Relaxed point defects in Cr5N6 (P63/mcm)

Each is one defect in a periodic cell, named by the atoms that it adds and removes. Nearby atoms may have rearranged, and its site needn't be the most stable one. Unless it was free, the lattice is the bulk crystal's, which may come from another functional.

One interstitial Ni atom (Cr40N48Ni), relaxed in r2SCAN with the lattice free:
89
Lattice="4.7202 -8.1929 -0.0005 14.1605 -8.193 -0.0013 -4.7212 16.3859 10.0384" pbc="T T T"
N 12.62 -10.866 1.316
N 14.97 -9.61 1.307
N 7.819 -8.194 1.314
N 12.54 -8.193 1.315
N 5.538 -6.771 1.319
N 10.258 -6.772 1.309
N 7.896 -5.517 1.31
N 12.62 -5.526 1.322
N 5.462 -4.098 1.308
N 10.172 -4.094 1.324
N 3.183 -2.665 1.325
N 5.533 -1.42 1.313
Cr 15.748 -10.938 2.484
Cr 13.391 -9.528 2.501
Cr 10.983 -8.194 2.498
Cr 8.672 -6.855 2.493
Cr 13.395 -6.862 2.508
Cr 6.317 -5.431 2.5
Cr 11.027 -5.439 2.489
Cr 3.917 -4.091 2.491
Cr 8.619 -4.096 2.511
Cr 6.315 -2.757 2.496
Cr 3.955 -1.327 2.509
Cr 1.544 0.004 2.498
N 14.98 -6.773 3.685
N 12.605 -5.488 3.732
N 10.209 -4.091 3.732
N 7.892 -2.669 3.688
N 12.602 -2.686 3.731
N 5.542 -1.416 3.681
N 10.255 -1.412 3.685
N 3.101 0.014 3.684
N 7.818 -0.002 3.686
N 5.53 1.421 3.687
N 3.173 2.672 3.682
N 0.745 4.101 3.689
Cr 14.225 -5.505 5.011
Ni 11.804 -4.095 5.013
Cr 9.387 -2.704 5.017
Cr 7.084 -1.365 5.014
Cr 11.804 -1.293 5.014
Cr 7.083 1.295 5.014
Cr 2.363 1.357 5.014
Cr 4.662 2.688 5.016
Cr 0.061 5.49 5.011
N 13.398 -4.092 6.295
N 11.005 -2.685 6.296
N 8.624 -1.416 6.347
N 6.348 -0.002 6.342
N 11.065 0.014 6.343
N 3.908 1.42 6.343
N 8.636 1.421 6.341
N 1.553 2.672 6.346
N 6.282 2.705 6.296
N 3.981 4.101 6.339
N 1.555 5.523 6.34
N -0.808 6.781 6.343
Cr 12.624 0.004 7.529
Cr 10.215 1.338 7.535
Cr 7.86 2.754 7.539
Cr 5.53 4.102 7.537
Cr 10.268 4.097 7.517
Cr 3.131 5.436 7.532
Cr 7.859 5.448 7.543
Cr 0.776 6.859 7.527
Cr 5.491 6.866 7.519
Cr 3.183 8.193 7.53
Cr 0.772 9.524 7.52
Cr -1.59 10.955 7.528
N 11.069 -0.001 8.714
N 8.629 1.421 8.718
N 10.991 2.676 8.717
N 3.985 4.095 8.72
N 8.715 4.099 8.704
N 1.546 5.52 8.712
N 6.264 5.528 8.703
N 3.914 6.772 8.715
N 8.637 6.775 8.72
N 1.627 8.193 8.713
N -0.811 9.615 8.71
N 1.547 10.86 8.706
Cr 11.806 1.371 10.034
Cr 9.443 2.75 10.033
Cr 4.723 5.474 10.033
Cr 9.443 5.469 10.033
Cr 2.365 6.842 10.032
Cr 7.081 6.842 10.034
Cr 2.36 9.564 10.032
Cr 0.003 10.931 10.034
